Relaxed point defects in PrPd3Be2 (P6/mmm)

Each is one defect in a periodic cell, named by the atoms that it adds and removes. Nearby atoms may have rearranged, and its site needn't be the most stable one. Unless it was free, the lattice is the bulk crystal's, which may come from another functional.

One Pd vacancy (Be18Pd26Pr9), relaxed in r2SCAN:
53
Lattice="-8.2604 -4.7691 0 8.2604 -4.7691 0 0 0 10.5911" pbc="T T T"
Be -2.743 -7.93 0.003
Be -0.011 -6.377 0.003
Be -5.507 -6.332 0.025
Be -5.507 -3.206 0.025
Be -0.011 -3.161 0.003
Be -2.743 -1.608 0.003
Pd -1.377 -7.154 1.765
Pd 1.39 -7.203 1.765
Pd -4.143 -7.104 1.765
Pd -0.006 -4.769 1.765
Pd 5.513 -4.769 1.765
Pd -4.143 -2.434 1.765
Pd -1.377 -2.385 1.765
Pd 1.39 -2.335 1.765
Be -2.743 -7.93 3.528
Be -0.011 -6.377 3.528
Be -5.507 -6.332 3.505
Pr -2.743 -4.769 3.532
Pr 2.753 -4.769 3.532
Pr 8.25 -4.769 3.532
Be -5.507 -3.206 3.505
Be -0.011 -3.161 3.528
Be -2.743 -1.608 3.528
Pd -1.377 -7.154 5.321
Pd 1.376 -7.16 5.269
Pd -4.13 -7.147 5.269
Pd -5.507 -4.769 5.305
Pd 0.007 -4.769 5.27
Pd 5.5 -4.769 5.27
Pd -4.13 -2.391 5.269
Pd -1.377 -2.385 5.321
Pd 1.376 -2.378 5.269
Be 2.753 -7.921 7.061
Be 0.031 -6.347 7.061
Be 5.476 -6.347 7.061
Pr -2.739 -4.769 7.061
Pr 2.753 -4.769 7.061
Pr 8.246 -4.769 7.061
Be 0.031 -3.191 7.061
Be 5.476 -3.191 7.061
Be 2.753 -1.617 7.061
Pd -1.377 -7.154 8.8
Pd -5.507 -4.769 8.817
Pd -1.377 -2.385 8.8
Pd 1.376 -7.16 8.852
Pd -4.13 -7.147 8.852
Pd 0.007 -4.769 8.851
Pd 5.5 -4.769 8.851
Pd -4.13 -2.391 8.852
Pd 1.376 -2.378 8.852
Pr -2.743 -4.769 10.59
Pr 2.753 -4.769 10.59
Pr 8.25 -4.769 10.59
